Relaxed point defects in Cd5SeS4 (R3m)

Each is one defect in a periodic cell, named by the atoms that it adds and removes. Nearby atoms may have rearranged, and its site needn't be the most stable one. Unless it was free, the lattice is the bulk crystal's, which may come from another functional.

Ag in place of one Cd atom (AgCd34S28Se7, charge -1), loosely relaxed in r2SCAN+rVV10:
70
Lattice="-8.3411 -7.2236 0 2.0853 -10.8354 0 0 -2.4079 17.0432" pbc="T T T"
Ag 2.068 -10.824 0.163
S -4.173 -14.45 2.514
S -6.253 -10.837 2.51
S -2.082 -10.839 2.512
S -4.168 -7.232 2.511
S 0.006 -7.22 2.511
S -2.092 -3.615 2.512
S -6.254 -18.064 2.622
Cd -6.256 -15.669 3.329
Cd -4.168 -12.043 3.309
Cd 0.011 -12.04 3.329
Cd -6.263 -8.428 3.329
Cd -2.078 -8.431 3.313
Cd -4.175 -4.825 3.316
Cd 0 -4.813 3.313
S -6.256 -15.636 5.884
S -4.171 -12.039 5.861
S -0.015 -12.047 5.885
S -6.245 -8.434 5.884
S -2.08 -8.427 5.864
S -4.174 -4.82 5.866
S 0 -4.81 5.863
Cd -4.176 -16.859 6.682
Cd -2.095 -13.251 6.691
Cd -6.256 -13.234 6.691
Cd -4.162 -9.636 6.687
Cd 0.006 -9.635 6.681
Cd -2.083 -6.019 6.677
Cd -0.002 -2.402 6.681
S -4.17 -16.852 9.221
S -6.255 -13.239 9.227
S -2.09 -13.247 9.228
S -4.169 -9.63 9.224
S 0.001 -9.632 9.22
S -2.082 -6.018 9.215
S -0.001 -2.407 9.219
Cd -6.254 -18.061 10.056
Cd -4.174 -14.45 10.065
Cd -6.258 -10.832 10.062
Cd -2.085 -10.837 10.052
Cd -4.167 -7.221 10.051
Cd 0.001 -7.226 10.054
Cd -2.083 -3.613 10.059
S -6.252 -18.064 12.579
S -4.17 -14.447 12.594
S -6.263 -10.829 12.584
S -2.095 -10.832 12.578
S -4.161 -7.213 12.577
S 0.004 -7.229 12.58
S -2.078 -3.606 12.581
Cd -6.256 -15.664 13.43
Cd -2.071 -15.644 13.43
Cd -4.181 -12.032 13.426
Cd -0.007 -12.03 13.445
Cd -2.083 -8.427 13.425
Cd -6.241 -8.419 13.453
Cd 0 -4.826 13.456
Se 0.054 -12.065 16.038
Se -6.32 -8.464 16.048
Se -0.002 -4.74 16.049
Se -6.248 -15.654 16.058
Se -2.086 -15.641 16.059
Se -4.179 -12.042 16.053
Se -2.087 -8.426 16.053
Cd -4.159 -16.915 17.011
Cd -6.31 -13.224 17.005
Cd -2.043 -13.205 17.008
Cd 0 -9.682 17.007
Cd -4.217 -9.607 17.007
Cd -2.038 -5.996 17.006

Ag in place of one Cd atom (AgCd34S28Se7, charge +1), loosely relaxed in r2SCAN+rVV10:
70
Lattice="-8.3411 -7.2236 0 2.0853 -10.8354 0 0 -2.4079 17.0432" pbc="T T T"
Cd -6.264 -10.833 -0.001
Cd -4.153 -7.222 0.007
Cd -0.029 -7.174 0.003
Cd -0.003 -0.051 0.018
S -4.12 -14.37 2.541
S -6.269 -10.76 2.518
S -2.081 -10.774 2.461
S -4.131 -7.187 2.531
S -2.135 -3.531 2.491
S -6.261 -18.024 2.581
S -0.025 -7.129 2.557
Cd -6.245 -15.569 2.893
Cd -4.172 -11.939 3.32
Cd -6.212 -8.368 3.347
Cd -0.032 -4.694 3.322
Cd -0.056 -11.988 3.356
Cd -2.071 -8.424 3.363
Cd -4.146 -4.806 3.37
S -3.964 -11.891 5.809
S -0.191 -4.676 5.815
S 0.04 -11.876 5.877
S -6.268 -8.3 5.879
S -2.048 -8.35 5.884
S -4.237 -4.761 5.895
Ag -6.244 -12.556 6.179
Cd -4.172 -9.536 6.623
Cd 0.006 -2.33 6.626
Cd -1.998 -13.185 6.68
Cd -2.147 -5.969 6.692
S -6.271 -15.242 6.798
Cd -4.153 -16.799 6.86
Cd -0.062 -9.562 6.865
S -6.243 -14.046 8.552
S -2.131 -13.432 9.203
S -4.1 -9.756 9.173
S -2.003 -6.097 9.222
S -0.065 -2.488 9.169
S -4.089 -17.163 9.351
S -0.121 -9.872 9.362
Cd -4.163 -14.73 9.987
Cd 0.005 -7.435 9.991
Cd -6.303 -18.156 10.1
Cd -6.263 -10.441 10.124
Cd -3.983 -7.375 10.107
Cd -2.106 -3.712 10.068
Cd -2.185 -11.113 10.159
S -4.226 -14.457 12.496
S 0.054 -7.233 12.507
S -6.235 -18.114 12.631
S -6.268 -10.88 12.564
S -4.144 -7.275 12.624
S -2.117 -3.617 12.585
S -2.096 -10.868 12.658
Cd -2.138 -15.67 13.338
Cd -6.252 -15.699 13.423
Cd -4.179 -12.089 13.413
Cd -2.018 -8.434 13.396
Cd -0.046 -4.846 13.366
Cd 0.006 -12.063 13.451
Cd -6.231 -8.466 13.48
Se -2.085 -15.597 15.974
Se -4.198 -12.022 16.033
Se -2.096 -8.392 16.03
Se -0.004 -4.825 16.005
Se -6.249 -15.646 16.056
Se 0.035 -12 16.083
Se -6.264 -8.415 16.108
Cd -4.117 -16.808 17.028
Cd -2.082 -13.202 16.991
Cd -2.114 -5.983 17.019

Ag in place of one Cd atom (AgCd79S64Se16, atomic moments summing to 0.7 μB), loosely relaxed in r2SCAN+rVV10:
160
Lattice="-16.6823 0 0 -8.3411 -14.4473 0 -8.3411 4.8158 17.0432" pbc="T T T"
Cd -20.896 -14.444 0
Cd -12.466 -14.419 -0.001
Cd -10.444 -10.878 0
Cd -6.299 -10.879 0.006
Cd -18.771 -10.822 0.011
Cd -14.598 -10.822 0.007
Cd -16.68 -7.204 0.007
Cd -12.514 -7.226 0.006
Cd -8.351 -7.235 0.005
Cd -4.173 -7.221 0.004
Cd -18.721 -3.556 0.001
Cd -10.431 -3.615 0.006
Cd -6.252 -3.612 0.006
Cd -8.346 0 0.007
Ag -16.673 -0.009 0.121
S -22.947 -10.839 2.53
S -18.772 -10.831 2.534
S -14.598 -10.832 2.533
S -10.428 -10.835 2.528
S -20.855 -7.222 2.529
S -16.684 -7.216 2.533
S -12.512 -7.222 2.53
S -8.344 -7.224 2.529
S -18.767 -3.603 2.527
S -14.593 -3.608 2.524
S -10.428 -3.611 2.53
S -6.259 -3.612 2.53
S -12.515 0.002 2.528
S -8.344 0.004 2.531
S -4.172 0.001 2.528
S -16.684 0.002 2.584
Cd -20.861 -12.04 3.349
Cd -16.684 -12.035 3.35
Cd -12.51 -12.039 3.348
Cd -22.943 -8.431 3.342
Cd -14.598 -8.422 3.347
Cd -10.431 -8.433 3.34
Cd -20.849 -4.81 3.344
Cd -16.679 -4.803 3.344
Cd -12.519 -4.814 3.342
Cd -8.346 -4.817 3.344
Cd -10.434 -1.203 3.343
Cd -6.255 -1.202 3.345
Cd -25.034 -12.056 3.362
Cd -18.768 -8.421 3.35
Cd -18.759 -1.192 3.362
Cd -14.613 -1.199 3.353
S -25.025 -12.026 5.903
S -20.856 -12.037 5.885
S -16.685 -12.037 5.884
S -12.514 -12.037 5.885
S -22.939 -8.424 5.877
S -18.769 -8.423 5.884
S -14.599 -8.423 5.882
S -10.429 -8.424 5.877
S -20.854 -4.815 5.88
S -16.683 -4.811 5.882
S -12.513 -4.815 5.879
S -8.344 -4.814 5.879
S -18.779 -1.206 5.902
S -14.587 -1.207 5.896
S -10.429 -1.202 5.879
S -6.26 -1.202 5.881
Cd -25.027 -9.622 6.703
Cd -20.856 -9.629 6.699
Cd -16.684 -9.628 6.701
Cd -12.513 -9.628 6.697
Cd -22.941 -6.018 6.696
Cd -18.768 -6.015 6.701
Cd -14.599 -6.015 6.7
Cd -10.43 -6.018 6.697
Cd -20.861 -2.409 6.706
Cd -16.682 -2.402 6.701
Cd -12.509 -2.411 6.705
Cd -8.346 -2.407 6.697
Cd -18.768 1.206 6.703
Cd -14.602 1.203 6.703
Cd -10.431 1.205 6.7
Cd -6.258 1.205 6.7
S -25.023 -9.626 9.239
S -20.854 -9.628 9.234
S -16.683 -9.63 9.234
S -12.51 -9.627 9.234
S -22.938 -6.016 9.233
S -18.767 -6.017 9.237
S -14.597 -6.017 9.237
S -10.429 -6.016 9.236
S -20.855 -2.408 9.242
S -16.683 -2.408 9.24
S -12.511 -2.408 9.242
S -8.342 -2.408 9.234
S -18.769 1.206 9.241
S -14.596 1.205 9.24
S -10.427 1.204 9.235
S -6.257 1.204 9.236
Cd -27.109 -10.834 10.05
Cd -14.597 -10.834 10.045
Cd -25.024 -7.219 10.048
Cd -22.938 -10.833 10.05
Cd -18.769 -10.834 10.051
Cd -20.853 -7.221 10.05
Cd -16.683 -7.223 10.053
Cd -12.515 -7.222 10.053
Cd -22.94 -3.61 10.054
Cd -18.769 -3.611 10.055
Cd -14.599 -3.611 10.054
Cd -10.427 -3.61 10.056
Cd -20.855 0 10.054
Cd -16.683 0.001 10.052
Cd -12.511 0.001 10.054
Cd -8.343 0 10.052
S -27.109 -10.833 12.589
S -22.938 -10.832 12.589
S -18.765 -10.831 12.582
S -14.594 -10.838 12.576
S -25.023 -7.215 12.588
S -20.853 -7.218 12.585
S -16.688 -7.221 12.584
S -12.519 -7.221 12.596
S -22.937 -3.605 12.592
S -18.769 -3.611 12.592
S -14.602 -3.611 12.593
S -10.431 -3.606 12.597
S -20.853 0.001 12.591
S -16.685 0 12.59
S -12.513 0.002 12.592
S -8.341 0.002 12.587
Cd -27.109 -8.425 13.394
Cd -22.935 -8.422 13.399
Cd -18.772 -8.422 13.427
Cd -14.609 -8.433 13.398
Cd -25.022 -4.807 13.404
Cd -20.854 -4.814 13.412
Cd -16.688 -4.82 13.41
Cd -12.517 -4.811 13.407
Cd -22.94 -1.198 13.41
Cd -18.771 -1.205 13.408
Cd -14.6 -1.203 13.405
Cd -10.425 -1.195 13.41
Cd -20.856 2.408 13.406
Cd -16.682 2.408 13.402
Cd -12.505 2.413 13.402
Cd -8.339 2.411 13.414
Se -31.362 -8.472 16.034
Se -27.133 -8.421 16.045
Se -22.931 -8.422 16.047
Se -18.687 -8.435 16.046
Se -25.03 -4.8 16.045
Se -20.853 -4.811 16.046
Se -16.699 -4.823 16.047
Se -22.931 -1.2 16.045
Se -18.768 -1.203 16.044
Se -14.603 -1.207 16.044
Se -20.848 2.407 16.044
Se -16.682 2.411 16.042
Se -12.505 2.417 16.046
Se -24.983 2.472 16.033
Se -29.224 -4.836 16.054
Se -27.109 -1.174 16.053
Cd -22.96 1.217 17.037

Sn in place of one S atom (Cd35S27Se7Sn, charge -2), relaxed in r2SCAN+rVV10:
70
Lattice="-8.3411 -7.2236 0 2.0853 -10.8354 0 0 -2.4079 17.0432" pbc="T T T"
Cd -6.266 -10.859 0.035
Cd -2.069 -10.813 0.026
Cd -4.188 -7.226 0.032
Cd -2.09 -3.619 0.032
S -6.263 -18.121 2.425
S -4.117 -14.413 2.42
S -0.044 -7.188 2.421
S -6.248 -10.85 2.536
S -2.077 -10.812 2.529
S -4.185 -7.233 2.536
S -2.087 -3.617 2.532
Cd -6.251 -15.652 3.313
Cd -4.157 -12.063 3.37
Cd 0.013 -12.027 3.368
Cd -6.287 -8.423 3.37
Cd -2.059 -8.402 3.38
Cd -4.198 -4.813 3.37
Cd 0.005 -4.843 3.384
S -0.176 -12.141 5.878
S -4.078 -11.942 5.883
S -6.23 -8.53 5.882
S -2.139 -8.389 5.892
S -4.064 -4.944 5.881
S 0.019 -4.629 5.891
Sn -6.276 -15.623 5.957
Cd -4.123 -16.938 6.719
Cd -2.2 -13.419 6.68
Cd -6.22 -13.103 6.696
Cd -0.077 -9.726 6.718
Cd -4.143 -9.599 6.739
Cd -1.923 -6.009 6.673
Cd -0.082 -2.244 6.68
S -2.115 -13.287 9.233
S -2.039 -6.019 9.23
S -0.014 -2.361 9.234
S -4.096 -16.911 9.336
S -6.247 -13.141 9.326
S -0.096 -9.692 9.338
S -4.168 -9.628 9.284
Cd -6.266 -18.006 10.015
Cd -4.221 -14.484 10.001
Cd 0.054 -7.254 9.968
Cd -2.08 -3.609 9.995
Cd -2.143 -10.91 10.101
Cd -6.281 -10.764 10.091
Cd -4.092 -7.23 10.084
S 0.001 -7.24 12.54
S -2.067 -3.604 12.544
S -6.255 -18.057 12.58
S -4.172 -14.445 12.571
S -2.121 -10.868 12.641
S -6.264 -10.806 12.634
S -4.147 -7.218 12.623
Cd -6.256 -15.649 13.375
Cd -2.071 -15.628 13.358
Cd -4.209 -12.064 13.437
Cd 0.006 -12.042 13.38
Cd -6.252 -8.396 13.414
Cd -2.064 -8.442 13.382
Cd -0.004 -4.845 13.358
Se -6.25 -15.649 16.004
Se -2.031 -15.603 15.988
Se 0.007 -12.032 16.009
Se -6.261 -8.418 16.039
Se -2.134 -8.415 16.007
Se -0.002 -4.875 15.989
Se -4.184 -12.047 16.068
Cd -4.116 -16.815 16.98
Cd -0.029 -9.605 16.984
Cd -0.004 -2.466 16.984

Sn in place of one S atom (Cd35S27Se7Sn), relaxed in r2SCAN+rVV10:
70
Lattice="-8.3411 -7.2236 0 2.0853 -10.8354 0 0 -2.4079 17.0432" pbc="T T T"
Cd -4.002 -14.365 0.036
Cd -1.941 -3.6 0.039
Cd -3.972 -7.161 0.15
Cd -6.106 -10.553 0.17
S -1.972 -10.792 2.341
S -6.246 -17.997 2.47
S 0.069 -7.234 2.471
S -4.092 -14.408 2.57
S -2.043 -3.611 2.565
S -6.2 -10.734 2.665
S -4.091 -7.209 2.652
Cd -4.056 -11.968 3.279
Cd 0.038 -12.015 3.322
Cd -1.983 -8.456 3.342
Cd 0.062 -4.832 3.32
Cd -6.187 -15.614 3.368
Cd -6.258 -8.304 3.402
Cd -4.128 -4.795 3.443
S -4.174 -12.057 5.826
S -6.264 -15.684 5.904
S -0.048 -12.074 5.861
S -2.086 -8.498 5.866
S -6.322 -8.406 5.926
S -0.031 -4.865 5.862
S -4.255 -4.883 5.983
Cd -4.223 -9.65 6.627
Cd -6.263 -13.26 6.671
Cd -2.127 -13.283 6.711
Cd 0.002 -9.677 6.726
Cd -2.115 -6.086 6.66
Cd -0.048 -2.451 6.675
Cd -4.26 -16.898 6.916
S -6.321 -13.332 9.207
S -4.337 -9.672 9.155
S -2.202 -6.199 9.189
S -0.118 -2.559 9.208
S -2.202 -13.331 9.252
S -0.084 -9.716 9.256
S -4.467 -17.042 9.466
Cd -2.257 -10.86 9.917
Cd -2.203 -3.805 9.948
Cd -6.351 -10.937 10.046
Cd -4.284 -14.575 10.09
Cd -4.328 -7.302 10.069
Cd -0.065 -7.301 10.053
Cd 1.742 -11.149 10.387
S -2.324 -10.746 12.465
S -2.242 -3.725 12.491
S -4.213 -14.481 12.628
Cd -0.244 -12.08 12.608
S -6.264 -10.948 12.577
S -4.116 -7.289 12.592
S -0.082 -7.039 12.578
Sn -6.271 -17.936 13.286
Cd -2.186 -15.761 13.44
Cd -4.207 -12.106 13.443
Cd -2.011 -8.418 13.432
Cd -0.101 -4.653 13.448
Cd -6.106 -8.591 13.459
Cd -6.409 -15.259 13.699
Se 0.329 -11.865 15.525
Se -1.906 -15.575 16.05
Se -3.99 -11.933 16.063
Se -1.927 -8.406 16.066
Se 0.101 -4.716 16.081
Se -6.017 -8.377 16.161
Se -6.089 -15.389 16.327
Cd -1.783 -13.094 16.817
Cd -6.146 -20.317 16.977
Cd 0.196 -9.635 16.97

Sn in place of one S atom (Cd35S27Se7Sn, charge +2), relaxed in r2SCAN+rVV10:
70
Lattice="-8.3411 -7.2236 0 2.0853 -10.8354 0 0 -2.4079 17.0432" pbc="T T T"
Cd -3.891 -14.574 0.044
Cd 0.111 -7.337 0.043
Cd -1.948 -3.769 0.03
Cd -8.078 -7.4 0.105
Cd -3.877 -7.48 0.167
S -4.093 -14.469 2.53
S -6.183 -10.923 2.46
S -1.96 -10.855 2.46
S 0.115 -7.284 2.526
S -2.025 -3.674 2.527
S -6.186 -18.126 2.584
S -4.061 -7.332 2.644
Cd -4.057 -12.052 3.299
Cd -4.112 -4.888 3.327
Cd 0.063 -4.873 3.326
Cd -6.146 -15.71 3.367
Cd 0.064 -12.112 3.363
Cd -6.188 -8.524 3.355
Cd -1.944 -8.49 3.399
S -4.155 -12.033 5.823
S 0.013 -4.857 5.848
S -6.232 -15.663 5.899
S 0.015 -12.036 5.894
S -6.281 -8.439 5.88
S -2.068 -8.437 5.909
S -4.152 -4.809 5.854
Cd -6.223 -13.242 6.649
Cd -2.085 -13.242 6.642
Cd -4.184 -9.635 6.621
Cd -0.005 -2.473 6.646
Cd -4.121 -16.858 6.65
Cd 0.009 -9.624 6.685
Cd -2.087 -6.021 6.664
S -4.191 -16.812 9.225
S -6.319 -13.169 9.197
S -2.167 -13.216 9.185
S -4.265 -9.578 9.151
S -2.183 -5.975 9.2
S -0.076 -2.433 9.22
S -0.073 -9.572 9.268
Cd -6.3 -18.052 9.5
Cd -2.203 -10.81 9.898
Cd -4.263 -14.388 9.973
Cd -6.284 -10.779 10.048
Cd -4.212 -7.231 10.047
Cd -0.068 -7.12 9.952
Cd -2.2 -3.591 10.013
S -2.555 -10.625 12.418
S -4.307 -14.425 12.531
S -0.317 -6.94 12.495
S -0.193 -14.212 12.555
S -6.438 -10.707 12.585
S -4.286 -7.125 12.578
Cd -0.612 -11.829 13.218
Cd -2.195 -15.579 13.388
Cd -6.561 -14.976 13.394
Cd -4.437 -12.013 13.358
Cd -2.233 -8.322 13.434
Cd -0.224 -4.549 13.425
Cd -6.173 -8.411 13.65
Sn -6.51 -17.942 13.975
Se -6.068 -15.901 15.877
Se 0.345 -12.133 15.913
Se -1.885 -15.724 15.994
Se -4.009 -12.197 15.963
Se -1.941 -8.571 16.027
Se 0.109 -4.945 16.01
Se -5.933 -8.615 16.287
Cd -6.117 -13.296 17.013
Cd -1.91 -13.349 17.007

Sn in place of one S atom (Cd35S27Se7Sn, charge +4), relaxed in r2SCAN+rVV10:
70
Lattice="-8.3411 -7.2236 0 2.0853 -10.8354 0 0 -2.4079 17.0432" pbc="T T T"
Cd -3.945 -14.338 0.11
Cd -2.232 -10.848 0.091
Cd -6.222 -10.679 0.106
Cd -4.088 -7.363 0.096
Cd -0.209 -7.07 0.117
Cd -2.106 -3.621 0.086
Cd -0.016 -0.245 0.109
S -6.252 -18.059 2.544
S -4.171 -14.431 2.542
S -6.244 -10.862 2.543
S -2.057 -10.79 2.531
S -4.227 -7.219 2.535
S -0.006 -7.221 2.548
S -2.09 -3.6 2.548
Cd -6.253 -15.648 3.356
Cd -4.127 -12.024 3.376
Cd 0.006 -12.037 3.389
Cd -6.283 -8.46 3.41
Cd -2.117 -8.383 3.38
Cd -4.17 -4.805 3.368
Cd -0.016 -4.812 3.373
S -6.252 -15.667 5.867
S -4.165 -12.037 5.87
S 0.014 -12.02 5.896
S -6.277 -8.424 5.911
S -2.114 -8.414 5.876
S -4.155 -4.801 5.869
S 0.003 -4.842 5.871
Cd -4.139 -16.834 6.632
Cd -6.242 -13.258 6.622
Cd -2.077 -13.23 6.633
Cd -4.185 -9.639 6.642
Cd -0.03 -9.599 6.63
Cd -0.011 -2.457 6.638
Cd -2.088 -6.016 6.66
S -4.135 -16.853 9.209
S -2.102 -13.252 9.176
S -6.249 -13.222 9.167
S -4.148 -9.649 9.186
S -0.02 -9.602 9.207
S -2.085 -6.025 9.198
S -0.012 -2.447 9.213
Cd -6.255 -18.068 9.429
Cd -4.195 -14.436 9.886
Cd -2.077 -10.87 9.903
Cd -6.225 -10.825 9.898
Cd -4.143 -7.265 9.901
Cd 0.024 -7.182 9.893
Cd -2.131 -3.625 9.896
S -4.058 -14.457 12.469
S -6.319 -10.914 12.481
S -2.124 -10.761 12.489
S -4.086 -7.237 12.479
S -0.008 -7.172 12.473
S -2.118 -3.668 12.472
Cd -4.177 -12.043 13.203
Cd -2.069 -15.743 13.357
Cd -1.993 -8.393 13.364
Cd -0.077 -4.79 13.363
Cd -6.211 -14.876 13.512
Cd -0.669 -12.416 13.525
Cd -5.582 -8.839 13.521
Sn -6.257 -18.052 14.567
Se -4.186 -12.053 15.887
Se -6.249 -15.749 16.025
Se -1.989 -15.56 15.97
Se 0.087 -11.966 16.033
Se -6.345 -8.382 16.029
Se -2.22 -8.389 15.976
Se -0.003 -4.943 15.975

Sn in place of one S atom (Cd35S27Se7Sn, charge -1, atomic moments summing to 0.6 μB), relaxed in r2SCAN+rVV10:
70
Lattice="-8.3411 -7.2236 0 2.0853 -10.8354 0 0 -2.4079 17.0432" pbc="T T T"
Cd -4.151 -14.48 0.007
Cd -2.068 -10.848 0.034
Cd -6.244 -10.699 0.113
Cd -4.122 -7.205 0.051
S -6.257 -18.047 2.512
S -4.154 -14.453 2.55
S -0.001 -7.254 2.525
S -2.069 -3.605 2.512
S -2.096 -10.853 2.559
S -6.255 -10.792 2.626
S -4.149 -7.211 2.573
Cd -6.246 -15.649 3.348
Cd 0.011 -12.039 3.336
Cd 0 -4.848 3.306
Cd -4.18 -12.054 3.368
Cd -6.257 -8.372 3.375
Cd -2.077 -8.444 3.357
Cd -4.146 -4.797 3.359
S -0.002 -4.881 5.833
S -6.255 -15.665 5.875
S -4.177 -12.059 5.899
S -0.01 -12.046 5.866
S -6.268 -8.413 5.895
S -2.116 -8.442 5.879
S -4.15 -4.807 5.887
Cd -0.009 -2.465 6.6
Cd -4.154 -16.835 6.715
Cd -6.262 -13.267 6.72
Cd -2.082 -13.244 6.733
Cd -4.197 -9.647 6.705
Cd -0.016 -9.63 6.678
Cd -2.084 -6.041 6.717
S -0.029 -2.588 9.102
S -4.216 -16.899 9.218
S -6.261 -13.286 9.241
S -4.212 -9.655 9.226
S -0.027 -9.656 9.186
S -2.091 -6.078 9.235
S -2.115 -13.27 9.258
Cd -6.326 -18.275 10.004
Cd -2.104 -10.84 10.037
Cd -4.215 -7.243 10.043
Cd -4.199 -14.515 10.085
Cd -6.278 -10.876 10.075
Cd 0.003 -7.28 10.088
Cd -2.116 -3.67 10.058
S -4.153 -14.415 12.617
S -0.088 -14.426 12.585
S -6.247 -10.842 12.599
S -2.263 -10.755 12.56
S -3.951 -7.213 12.558
S 0.062 -7.07 12.611
Sn -6.204 -17.979 12.675
Cd -0.195 -11.975 13.306
Cd -2.123 -15.695 13.407
Cd -4.223 -12.051 13.449
Cd -6.028 -8.399 13.358
Cd -1.908 -8.405 13.421
Cd -0.054 -4.671 13.407
Cd -6.26 -15.482 13.646
Se -0.027 -12.057 16.014
Se -2.086 -15.652 16.052
Se -4.142 -12.016 16.087
Se -6.189 -8.448 16.063
Se -2.046 -8.42 16.059
Se 0.012 -4.776 16.052
Se -6.235 -15.534 16.281
Cd -6.246 -20.412 17.015
Cd 0.024 -9.673 17.029
Cd -2.066 -6.006 17.022

Sn in place of one S atom (Cd35S27Se7Sn, charge +1, atomic moments summing to 0.6 μB), relaxed in r2SCAN+rVV10:
70
Lattice="-8.3411 -7.2236 0 2.0853 -10.8354 0 0 -2.4079 17.0432" pbc="T T T"
Cd -3.966 -14.313 0.064
Cd -6.119 -10.579 0.14
Cd -1.928 -3.616 0.072
Cd -3.942 -7.175 0.177
S -1.969 -10.784 2.349
S -6.249 -17.999 2.487
S 0.073 -7.229 2.485
S -4.09 -14.4 2.578
S -6.197 -10.754 2.629
S -2.048 -3.618 2.579
S -4.099 -7.213 2.661
Cd -4.052 -11.962 3.296
Cd 0.037 -12.021 3.334
Cd 0.063 -4.824 3.342
Cd -6.182 -15.613 3.382
Cd -1.984 -8.447 3.353
Cd -6.262 -8.332 3.397
Cd -4.136 -4.798 3.461
S -4.175 -12.05 5.835
S -6.262 -15.67 5.915
S -0.048 -12.07 5.868
S -2.086 -8.492 5.872
S -6.326 -8.412 5.922
S -0.035 -4.851 5.88
S -4.259 -4.88 5.996
Cd -4.222 -9.643 6.62
Cd -2.127 -13.277 6.706
Cd -6.264 -13.244 6.674
Cd 0.005 -9.673 6.71
Cd -2.118 -6.083 6.656
Cd -0.052 -2.439 6.693
Cd -4.263 -16.905 6.899
S -6.332 -13.29 9.22
S -4.35 -9.656 9.154
S -2.211 -6.196 9.194
S -0.136 -2.497 9.239
S -2.197 -13.312 9.252
S -0.108 -9.692 9.251
S -4.469 -17.021 9.467
Cd -2.278 -10.844 9.898
Cd -2.204 -3.801 9.914
Cd -4.287 -14.551 10.031
Cd -6.37 -10.891 10.034
Cd -0.067 -7.277 10.026
Cd -4.339 -7.294 10.054
Cd 1.737 -11.054 10.353
Cd -0.216 -12.135 12.485
S -2.291 -10.764 12.454
S -2.22 -3.781 12.467
S -4.187 -14.446 12.587
S -6.329 -10.878 12.59
S -4.137 -7.278 12.595
S -0.017 -7.152 12.58
Cd -2.187 -15.738 13.438
Cd -4.229 -12.055 13.396
Cd -2.023 -8.435 13.428
Sn -6.303 -18.063 13.477
Cd -0.111 -4.747 13.451
Cd -6.288 -15.209 13.699
Cd -5.922 -8.651 13.665
Se 0.331 -11.852 15.497
Se -1.874 -15.576 16.037
Se -4.022 -11.919 16.023
Se -1.928 -8.409 16.057
Se 0.09 -4.72 16.075
Se -6.099 -15.439 16.292
Se -6.041 -8.369 16.269
Cd -1.878 -13.12 16.846
Cd -6.196 -20.338 17.012
Cd 0.17 -9.65 17.008

Sn in place of one S atom (Cd35S27Se7Sn, charge +3, atomic moments summing to 0.5 μB), relaxed in r2SCAN+rVV10:
70
Lattice="-8.3411 -7.2236 0 2.0853 -10.8354 0 0 -2.4079 17.0432" pbc="T T T"
Cd -2.047 -10.932 0.049
Cd -6.112 -10.78 0.034
Cd -3.883 -14.485 0.078
Cd -8.165 -7.463 0.094
Cd -4.003 -7.405 0.116
Cd -0.007 -7.23 0.081
Cd -1.987 -3.725 0.056
S -4.108 -14.459 2.541
S -6.19 -10.905 2.495
S -1.985 -10.839 2.51
S 0.087 -7.27 2.539
S -2.037 -3.653 2.535
S -6.203 -18.115 2.556
S -4.113 -7.293 2.588
Cd -4.074 -12.052 3.344
Cd -4.119 -4.866 3.347
Cd 0.047 -4.857 3.339
Cd -6.168 -15.705 3.357
Cd 0.059 -12.097 3.381
Cd -6.207 -8.5 3.378
Cd -2.003 -8.446 3.385
S -6.239 -15.669 5.88
S -4.162 -12.031 5.852
S 0.014 -12.03 5.898
S -6.276 -8.433 5.892
S -2.09 -8.424 5.89
S -4.152 -4.803 5.862
S 0.01 -4.85 5.852
Cd -4.127 -16.847 6.641
Cd -6.234 -13.253 6.632
Cd -2.084 -13.235 6.639
Cd -4.181 -9.633 6.639
Cd -0.005 -2.465 6.636
Cd -0.011 -9.611 6.651
Cd -2.085 -6.018 6.659
S -4.182 -16.817 9.219
S -6.307 -13.183 9.18
S -2.16 -13.223 9.182
S -4.219 -9.601 9.178
S -0.064 -9.578 9.234
S -2.155 -5.99 9.198
S -0.063 -2.427 9.212
Cd -6.295 -18.046 9.454
Cd -4.256 -14.399 9.938
Cd -2.155 -10.831 9.908
Cd -0.044 -7.143 9.919
Cd -2.187 -3.593 9.941
Cd -6.275 -10.788 9.966
Cd -4.199 -7.232 9.983
S -4.209 -14.396 12.51
S -0.139 -14.374 12.506
S -6.41 -10.769 12.53
S -2.333 -10.67 12.462
S -4.244 -7.173 12.539
S -0.199 -7.041 12.479
Cd -4.334 -11.974 13.283
Cd -2.177 -15.645 13.376
Cd -0.705 -12.176 13.434
Cd -2.156 -8.327 13.413
Cd -0.169 -4.656 13.39
Cd -6.416 -14.868 13.465
Cd -5.995 -8.564 13.603
Sn -6.461 -17.94 14.165
Se -6.118 -15.857 15.93
Se -4.041 -12.134 15.922
Se -1.9 -15.666 15.984
Se 0.255 -12.069 15.953
Se -2.04 -8.51 16.016
Se 0.09 -4.974 15.984
Se -6.099 -8.524 16.226
